Relaxed crystal structures

Cu2ZnSnTe2Se2 (C2), relaxed in r2SCAN+rVV10:
{"group": "C2", "cell": {"a": 13.128, "b": 5.882, "c": 5.869, "beta": 116.36}, "sites": [["Cu", "4c", 0.25, 0, 0.2766], ["Zn", "2a", 0, 0.5186, 0], ["Sn", "2b", 0, 0.9775, 0.5], ["Te", "4c", 0.1383, 0.2591, 0.8968], ["Se", "4c", 0.1333, 0.7389, 0.3715]]}

Mg2HgTe3 (Imm2), relaxed in r2SCAN+rVV10:
{"group": "Imm2", "cell": {"a": 4.593, "b": 13.719, "c": 6.438}, "sites": [["Hg", "2a", 0, 0, 0], ["Mg", "4d", 0, 0.3326, 0.0015], ["Te", "2b", 0, 0.5, 0.7572], ["Te", "4d", 0, 0.169, 0.7456]]}
